Relaxed structures from a DFT study of Al(CH3CH(CH3)O)I2 adsorbed on Al-terminated Al3Ti(110)

They can include metastable forms and reference structures, such as a clean host or a free molecule. Learned potentials proposed many of the starting structures, and made any amorphous part.

A slab (Al67C3H7I2OTi18), relaxed in rev-vdW-DF2 with the first 48 atoms held:
98
Lattice="10.842 0 0 -2.7105 12.9145 0 0 0 27.5" pbc="T T F"
Al 1.355 2.152 6
Al 4.066 2.152 6
Al 6.776 2.152 6
Al 9.487 2.152 6
Al -1.355 6.457 6
Al 1.355 6.457 6
Al 4.066 6.457 6
Al 6.776 6.457 6
Al -1.355 10.762 6
Al 1.355 10.762 6
Al 4.066 10.762 6
Al 6.776 10.762 6
Al 0 0 7.355
Ti 2.711 0 7.355
Al 5.421 0 7.355
Ti 8.132 0 7.355
Ti 0 4.305 7.355
Al 2.71 4.305 7.355
Ti 5.421 4.305 7.355
Al 8.132 4.305 7.355
Al 0 8.61 7.355
Ti 2.711 8.61 7.355
Al 5.421 8.61 7.355
Ti 8.131 8.61 7.355
Al 1.355 2.152 8.71
Al 4.066 2.152 8.71
Al 6.776 2.152 8.71
Al 9.487 2.152 8.71
Al -1.355 6.457 8.71
Al 1.355 6.457 8.71
Al 4.066 6.457 8.71
Al 6.776 6.457 8.71
Al -1.355 10.762 8.71
Al 1.355 10.762 8.71
Al 4.066 10.762 8.71
Al 6.776 10.762 8.71
Ti 0 0 10.066
Al 2.711 0 10.066
Ti 5.421 0 10.066
Al 8.132 0 10.066
Al 0 4.305 10.066
Ti 2.71 4.305 10.066
Al 5.421 4.305 10.066
Ti 8.132 4.305 10.066
Ti 0 8.61 10.066
Al 2.711 8.61 10.066
Ti 5.421 8.61 10.066
Al 8.131 8.61 10.066
Al 4.062 2.146 11.44
Al 1.354 2.15 11.374
Al 6.773 2.152 11.376
Al 9.484 2.154 11.389
Al -1.35 6.463 11.411
Al 1.36 6.457 11.414
Al 4.069 6.454 11.413
Al 6.779 6.458 11.413
Al -1.358 10.76 11.387
Al 1.349 10.763 11.411
Al 4.064 10.763 11.389
Al 6.775 10.759 11.41
Ti 2.688 -0.001 12.79
Ti 8.122 0.002 12.764
Ti 0.003 4.3 12.781
Ti 5.434 4.292 12.789
Ti 2.721 8.617 12.78
Ti 8.133 8.617 12.786
Al 10.811 0.01 12.897
Al 5.411 0.011 12.952
Al 2.72 4.271 13.013
Al 8.144 4.332 12.961
Al 0.006 8.642 12.988
Al 5.428 8.602 12.968
Al 1.302 2.137 14.026
Al 9.475 2.146 14.043
Al 6.822 2.168 13.998
Al -1.394 10.783 14.016
Al 4.087 10.763 14.031
Al -1.342 6.46 14.067
Al 1.363 6.466 14.067
Al 4.068 6.457 14.065
Al 6.779 6.457 14.07
Al 1.377 10.756 14.141
Al 6.77 10.777 14.068
Al 4.136 2.189 14.211
Al 2.749 0.134 15.485
O 3.925 1.499 15.951
H 4.555 4.043 16.675
H 6.443 2.312 16.809
I 0.694 0.93 16.991
I 1.099 10.993 16.975
H 6.054 0.626 17.272
C 4.349 1.971 17.275
H 2.92 3.603 17.26
C 3.997 3.442 17.412
C 5.827 1.682 17.473
H 3.757 1.38 17.995
H 4.264 3.801 18.417
H 6.117 1.91 18.51

A slab (Al67C3H7I2OTi18), relaxed in rev-vdW-DF2 with the first 48 atoms held:
98
Lattice="10.842 0 0 -2.7105 12.9145 0 0 0 27.5" pbc="T T F"
Al 1.355 2.152 6
Al 4.066 2.152 6
Al 6.776 2.152 6
Al 9.487 2.152 6
Al -1.355 6.457 6
Al 1.355 6.457 6
Al 4.066 6.457 6
Al 6.776 6.457 6
Al -1.355 10.762 6
Al 1.355 10.762 6
Al 4.066 10.762 6
Al 6.776 10.762 6
Al 0 0 7.355
Ti 2.711 0 7.355
Al 5.421 0 7.355
Ti 8.132 0 7.355
Ti 0 4.305 7.355
Al 2.71 4.305 7.355
Ti 5.421 4.305 7.355
Al 8.132 4.305 7.355
Al 0 8.61 7.355
Ti 2.711 8.61 7.355
Al 5.421 8.61 7.355
Ti 8.131 8.61 7.355
Al 1.355 2.152 8.71
Al 4.066 2.152 8.71
Al 6.776 2.152 8.71
Al 9.487 2.152 8.71
Al -1.355 6.457 8.71
Al 1.355 6.457 8.71
Al 4.066 6.457 8.71
Al 6.776 6.457 8.71
Al -1.355 10.762 8.71
Al 1.355 10.762 8.71
Al 4.066 10.762 8.71
Al 6.776 10.762 8.71
Ti 0 0 10.066
Al 2.711 0 10.066
Ti 5.421 0 10.066
Al 8.132 0 10.066
Al 0 4.305 10.066
Ti 2.71 4.305 10.066
Al 5.421 4.305 10.066
Ti 8.132 4.305 10.066
Ti 0 8.61 10.066
Al 2.711 8.61 10.066
Ti 5.421 8.61 10.066
Al 8.131 8.61 10.066
Al 6.771 2.147 11.411
Al 1.352 2.156 11.413
Al 4.061 2.153 11.414
Al 9.484 2.151 11.413
Al -1.352 6.458 11.375
Al 1.358 6.464 11.44
Al 4.067 6.459 11.374
Al 6.779 6.455 11.389
Al -1.354 10.761 11.389
Al 1.361 10.761 11.412
Al 4.068 10.764 11.387
Al 6.777 10.765 11.41
Ti -0.014 4.317 12.788
Ti 5.418 4.309 12.781
Ti 2.732 8.61 12.79
Ti 8.141 8.607 12.764
Ti -0.01 12.907 12.78
Ti 5.419 12.907 12.786
Al 5.451 8.599 12.897
Al 10.834 0.007 12.968
Al 2.701 4.339 13.012
Al 8.119 4.277 12.961
Al 0.009 8.598 12.952
Al 2.704 12.882 12.989
Al 9.439 6.441 13.998
Al 4.118 6.472 14.027
Al 6.787 6.464 14.042
Al 4.104 10.74 14.017
Al -1.377 10.761 14.031
Al 4.057 2.143 14.067
Al 6.763 2.149 14.067
Al 1.352 2.152 14.064
Al 9.484 2.152 14.069
Al 6.782 10.747 14.068
Al 1.333 10.768 14.141
Al 1.283 6.419 14.209
Al 2.666 8.473 15.486
O 1.489 7.107 15.951
H 0.836 4.564 16.657
H -1.033 6.309 16.805
I 4.719 7.669 16.991
I 1.609 10.527 16.977
H 2.477 4.983 17.242
C 1.064 6.629 17.272
H -0.631 7.988 17.281
C 1.401 5.154 17.397
C -0.412 6.929 17.474
H 1.662 7.209 17.995
H 1.133 4.79 18.4
H -0.703 6.695 18.509

A slab (Al67C3H7I2OTi18), relaxed in rev-vdW-DF2 with the first 48 atoms held:
98
Lattice="10.842 0 0 -2.7105 12.9145 0 0 0 27.5" pbc="T T F"
Al 1.355 2.152 6
Al 4.066 2.152 6
Al 6.776 2.152 6
Al 9.487 2.152 6
Al -1.355 6.457 6
Al 1.355 6.457 6
Al 4.066 6.457 6
Al 6.776 6.457 6
Al -1.355 10.762 6
Al 1.355 10.762 6
Al 4.066 10.762 6
Al 6.776 10.762 6
Al 0 0 7.355
Ti 2.711 0 7.355
Al 5.421 0 7.355
Ti 8.132 0 7.355
Ti 0 4.305 7.355
Al 2.71 4.305 7.355
Ti 5.421 4.305 7.355
Al 8.132 4.305 7.355
Al 0 8.61 7.355
Ti 2.711 8.61 7.355
Al 5.421 8.61 7.355
Ti 8.131 8.61 7.355
Al 1.355 2.152 8.71
Al 4.066 2.152 8.71
Al 6.776 2.152 8.71
Al 9.487 2.152 8.71
Al -1.355 6.457 8.71
Al 1.355 6.457 8.71
Al 4.066 6.457 8.71
Al 6.776 6.457 8.71
Al -1.355 10.762 8.71
Al 1.355 10.762 8.71
Al 4.066 10.762 8.71
Al 6.776 10.762 8.71
Ti 0 0 10.066
Al 2.711 0 10.066
Ti 5.421 0 10.066
Al 8.132 0 10.066
Al 0 4.305 10.066
Ti 2.71 4.305 10.066
Al 5.421 4.305 10.066
Ti 8.132 4.305 10.066
Ti 0 8.61 10.066
Al 2.711 8.61 10.066
Ti 5.421 8.61 10.066
Al 8.131 8.61 10.066
Al 4.067 2.149 11.408
Al 1.358 2.151 11.385
Al 6.779 2.154 11.39
Al 9.493 2.154 11.415
Al -1.351 6.45 11.439
Al 1.357 6.455 11.374
Al 4.068 6.459 11.392
Al 6.779 6.458 11.375
Al -1.358 10.762 11.412
Al 1.351 10.758 11.411
Al 4.061 10.765 11.412
Al 6.774 10.767 11.413
Ti 2.709 0.002 12.786
Ti 8.121 0.012 12.78
Ti 0.023 4.306 12.791
Ti 5.431 4.306 12.764
Ti 2.708 8.601 12.78
Ti 8.12 8.601 12.789
Al 2.743 4.316 12.897
Al -0.006 0.033 12.99
Al 8.143 4.314 12.953
Al -0.01 8.573 13.005
Al 5.411 8.638 12.965
Al 2.703 12.906 12.968
Al 1.392 2.175 14.015
Al 6.755 2.154 14.031
Al 1.412 6.443 14.02
Al 4.079 6.451 14.048
Al 6.732 6.473 13.999
Al 9.465 2.147 14.147
Al 4.072 2.167 14.065
Al -1.365 10.76 14.064
Al 1.348 10.758 14.065
Al 4.06 10.766 14.07
Al 6.774 10.775 14.068
Al 9.419 6.492 14.207
Al -0.033 4.443 15.492
O -1.197 5.822 15.953
H -1.754 8.388 16.656
H 7.155 6.712 16.812
I 9.704 2.401 16.975
I 2.026 5.175 17.01
H -0.129 7.909 17.237
H 7.498 5.02 17.292
C 9.241 6.317 17.274
C -1.209 7.779 17.396
C 7.756 6.072 17.481
H -1.023 5.716 17.996
H -1.461 8.155 18.399
H 7.476 6.318 18.516

A slab (Al67C3H7I2OTi18), relaxed in rev-vdW-DF2 with the first 48 atoms held:
98
Lattice="10.842 0 0 -2.7105 12.9145 0 0 0 27.5" pbc="T T F"
Al 1.355 2.152 6
Al 4.066 2.152 6
Al 6.776 2.152 6
Al 9.487 2.152 6
Al -1.355 6.457 6
Al 1.355 6.457 6
Al 4.066 6.457 6
Al 6.776 6.457 6
Al -1.355 10.762 6
Al 1.355 10.762 6
Al 4.066 10.762 6
Al 6.776 10.762 6
Al 0 0 7.355
Ti 2.711 0 7.355
Al 5.421 0 7.355
Ti 8.132 0 7.355
Ti 0 4.305 7.355
Al 2.71 4.305 7.355
Ti 5.421 4.305 7.355
Al 8.132 4.305 7.355
Al 0 8.61 7.355
Ti 2.711 8.61 7.355
Al 5.421 8.61 7.355
Ti 8.131 8.61 7.355
Al 1.355 2.152 8.71
Al 4.066 2.152 8.71
Al 6.776 2.152 8.71
Al 9.487 2.152 8.71
Al -1.355 6.457 8.71
Al 1.355 6.457 8.71
Al 4.066 6.457 8.71
Al 6.776 6.457 8.71
Al -1.355 10.762 8.71
Al 1.355 10.762 8.71
Al 4.066 10.762 8.71
Al 6.776 10.762 8.71
Ti 0 0 10.066
Al 2.711 0 10.066
Ti 5.421 0 10.066
Al 8.132 0 10.066
Al 0 4.305 10.066
Ti 2.71 4.305 10.066
Al 5.421 4.305 10.066
Ti 8.132 4.305 10.066
Ti 0 8.61 10.066
Al 2.711 8.61 10.066
Ti 5.421 8.61 10.066
Al 8.131 8.61 10.066
Al 6.782 2.149 11.413
Al 1.355 2.155 11.41
Al 4.067 2.15 11.384
Al 9.489 2.153 11.389
Al 1.352 6.458 11.413
Al 4.063 6.461 11.412
Al 6.772 6.457 11.412
Al 9.482 6.452 11.41
Al -1.354 10.76 11.397
Al 1.358 10.762 11.39
Al 4.071 10.768 11.433
Al 6.777 10.763 11.367
Ti 2.72 -0.001 12.767
Ti -0.002 4.298 12.786
Ti 5.41 4.299 12.776
Ti 2.699 8.622 12.789
Ti 8.129 8.612 12.782
Ti 5.443 12.913 12.805
Al 0.032 0.001 12.902
Al 2.702 4.316 12.969
Al 8.125 4.272 12.987
Al -0.011 8.593 12.961
Al 5.413 8.641 12.992
Al 2.719 12.909 12.953
Al 9.525 2.128 14.022
Al 4.043 2.155 14.024
Al 1.315 10.749 14.024
Al 6.835 10.777 13.992
Al 1.361 2.141 14.07
Al 6.759 2.154 14.145
Al 6.767 6.447 14.066
Al 1.352 6.46 14.069
Al 4.063 6.461 14.065
Al 9.476 6.455 14.065
Al -1.345 10.773 14.056
Al 4.012 10.739 14.175
Al 5.371 12.745 15.545
O 4.253 11.3 15.955
H 4.877 8.753 16.447
H 2.806 10.097 16.774
I 6.897 1.957 16.919
C 3.78 10.509 17.104
I 7.477 12.36 17.079
C 4.748 9.364 17.355
H 5.731 9.745 17.666
H 4.355 8.711 18.149
H 2.845 12.196 18.095
C 3.566 11.397 18.312
H 4.512 11.85 18.642
H 3.171 10.79 19.14

A slab (Al67C3H7I2OTi18), relaxed in rev-vdW-DF2 with the first 48 atoms held:
98
Lattice="10.842 0 0 -2.7105 12.9145 0 0 0 27.5" pbc="T T F"
Al 1.355 2.152 6
Al 4.066 2.152 6
Al 6.776 2.152 6
Al 9.487 2.152 6
Al -1.355 6.457 6
Al 1.355 6.457 6
Al 4.066 6.457 6
Al 6.776 6.457 6
Al -1.355 10.762 6
Al 1.355 10.762 6
Al 4.066 10.762 6
Al 6.776 10.762 6
Al 0 0 7.355
Ti 2.711 0 7.355
Al 5.421 0 7.355
Ti 8.132 0 7.355
Ti 0 4.305 7.355
Al 2.71 4.305 7.355
Ti 5.421 4.305 7.355
Al 8.132 4.305 7.355
Al 0 8.61 7.355
Ti 2.711 8.61 7.355
Al 5.421 8.61 7.355
Ti 8.131 8.61 7.355
Al 1.355 2.152 8.71
Al 4.066 2.152 8.71
Al 6.776 2.152 8.71
Al 9.487 2.152 8.71
Al -1.355 6.457 8.71
Al 1.355 6.457 8.71
Al 4.066 6.457 8.71
Al 6.776 6.457 8.71
Al -1.355 10.762 8.71
Al 1.355 10.762 8.71
Al 4.066 10.762 8.71
Al 6.776 10.762 8.71
Ti 0 0 10.066
Al 2.711 0 10.066
Ti 5.421 0 10.066
Al 8.132 0 10.066
Al 0 4.305 10.066
Ti 2.71 4.305 10.066
Al 5.421 4.305 10.066
Ti 8.132 4.305 10.066
Ti 0 8.61 10.066
Al 2.711 8.61 10.066
Ti 5.421 8.61 10.066
Al 8.131 8.61 10.066
Al 4.068 2.149 11.408
Al 1.358 2.151 11.386
Al 6.779 2.154 11.389
Al 9.493 2.155 11.415
Al -1.351 6.451 11.439
Al 1.357 6.456 11.371
Al 4.068 6.459 11.394
Al 6.779 6.458 11.377
Al -1.358 10.762 11.412
Al 1.351 10.759 11.411
Al 4.061 10.765 11.412
Al 6.774 10.766 11.413
Ti 2.71 0.002 12.787
Ti 8.121 0.012 12.78
Ti 0.025 4.307 12.792
Ti 5.432 4.306 12.765
Ti 2.709 8.601 12.78
Ti 8.121 8.601 12.789
Al 2.744 4.313 12.897
Al -0.006 0.034 12.992
Al 8.144 4.314 12.955
Al -0.009 8.574 13.001
Al 5.412 8.636 12.965
Al 2.703 12.906 12.968
Al 1.393 2.175 14.015
Al 6.755 2.154 14.029
Al 1.413 6.444 14.009
Al 6.734 6.472 14.002
Al 9.466 2.149 14.15
Al 4.072 2.167 14.065
Al 4.079 6.449 14.051
Al -1.365 10.76 14.064
Al 1.348 10.758 14.065
Al 4.061 10.766 14.07
Al 6.774 10.774 14.068
Al 9.423 6.493 14.207
Al -0.024 4.445 15.497
O -1.169 5.842 15.956
H -1.602 8.436 16.64
H 7.235 6.85 16.826
I 9.654 2.421 16.97
I 2.043 5.096 17.027
H 0.005 7.889 17.212
H 7.504 5.15 17.325
C 9.303 6.366 17.277
C -1.079 7.81 17.382
C 7.81 6.191 17.498
H -0.982 5.745 17.999
H -1.304 8.206 18.383
H 7.551 6.463 18.532
